Relaxed structures: FrAg2CuSe2

In FrAg2CuSe2, every Se atom was replaced by S or Te. Each began in the structure of FrAg2CuSe2, and the atoms and the lattice relaxed within its symmetry.

FrAg2CuSe2 (C2/m), relaxed in PBEsol (VASP):
{"group": "C2/m", "cell": {"a": 9.451, "b": 5.888, "c": 6.904, "beta": 90.57}, "sites": [["Ag", "4f", 0.25, 0.25, 0.5], ["Cu", "2d", 0, 0.5, 0.5], ["Fr", "2a", 0, 0, 0], ["Se", "4i", 0.1513, 0.5, 0.7568]]}

FrAg2CuSe2 (C2/m), relaxed in GAM (VASP):
{"group": "C2/m", "cell": {"a": 9.825, "b": 6.04, "c": 7.446, "beta": 91.94}, "sites": [["Ag", "4f", 0.25, 0.25, 0.5], ["Cu", "2d", 0, 0.5, 0.5], ["Fr", "2a", 0, 0, 0], ["Se", "4i", 0.1508, 0.5, 0.7466]]}

FrAg2CuS2 (C2/m), relaxed in PBEsol (VASP):
{"group": "C2/m", "cell": {"a": 9.454, "b": 5.823, "c": 6.482, "beta": 91.17}, "sites": [["Ag", "4f", 0.25, 0.25, 0.5], ["Cu", "2d", 0, 0.5, 0.5], ["Fr", "2a", 0, 0, 0], ["S", "4i", 0.1529, 0.5, 0.7481]]}

FrAg2CuS2 (C2/m), relaxed in GAM (VASP):
{"group": "C2/m", "cell": {"a": 9.921, "b": 6.027, "c": 6.842, "beta": 92.12}, "sites": [["Ag", "4f", 0.25, 0.25, 0.5], ["Cu", "2d", 0, 0.5, 0.5], ["Fr", "2a", 0, 0, 0], ["S", "4i", 0.1524, 0.5, 0.7359]]}

FrAg2CuTe2 (C2/m), relaxed in PBEsol (VASP):
{"group": "C2/m", "cell": {"a": 9.401, "b": 6.027, "c": 7.781, "beta": 90.87}, "sites": [["Ag", "4f", 0.25, 0.25, 0.5], ["Cu", "2d", 0, 0.5, 0.5], ["Fr", "2a", 0, 0, 0], ["Te", "4i", 0.1485, 0.5, 0.2448]]}

FrAg2CuTe2 (C2/m), relaxed in GAM (VASP) (doubtful: it relaxed to a cell whose proportions differ from the given one's by over 8%):
{"group": "C2/m", "cell": {"a": 9.946, "b": 6.155, "c": 8.235, "beta": 91.1}, "sites": [["Ag", "4f", 0.25, 0.25, 0.5], ["Cu", "2d", 0, 0.5, 0.5], ["Fr", "2a", 0, 0, 0], ["Te", "4i", 0.1504, 0.5, 0.7479]]}

FrAg2CuTe2 (C2/m), held on the lattice of FrAg2CuSe2, relaxed in HSE06 (VASP):
{"group": "C2/m", "cell": {"a": 9.906, "b": 6.075, "c": 7.06, "beta": 91.3}, "sites": [["Ag", "4f", 0.25, 0.25, 0.5], ["Cu", "2d", 0, 0.5, 0.5], ["Fr", "2a", 0, 0, 0], ["Te", "4i", 0.154, 0.5, 0.7755]]}

FrAg2CuTe2 (C2/m), held on the lattice of FrAg2CuSe2, relaxed in PBEsol (VASP):
{"group": "C2/m", "cell": {"a": 9.451, "b": 5.888, "c": 6.904, "beta": 90.57}, "sites": [["Ag", "4f", 0.25, 0.25, 0.5], ["Cu", "2d", 0, 0.5, 0.5], ["Fr", "2a", 0, 0, 0], ["Te", "4i", 0.1509, 0.5, 0.786]]}

FrAg2CuTe2 (C2/m), held on the lattice of FrAg2CuSe2, relaxed in r2SCAN (VASP):
{"group": "C2/m", "cell": {"a": 9.597, "b": 5.975, "c": 7.027, "beta": 90.97}, "sites": [["Ag", "4f", 0.25, 0.25, 0.5], ["Cu", "2d", 0, 0.5, 0.5], ["Fr", "2a", 0, 0, 0], ["Te", "4i", 0.1509, 0.5, 0.7807]]}

FrAg2CuTe2 (C2/m), held on the lattice of FrAg2CuSe2, relaxed in GAM (VASP):
{"group": "C2/m", "cell": {"a": 9.826, "b": 6.035, "c": 7.444, "beta": 91.82}, "sites": [["Ag", "4f", 0.25, 0.25, 0.5], ["Cu", "2d", 0, 0.5, 0.5], ["Fr", "2a", 0, 0, 0], ["Te", "4i", 0.1518, 0.5, 0.7723]]}
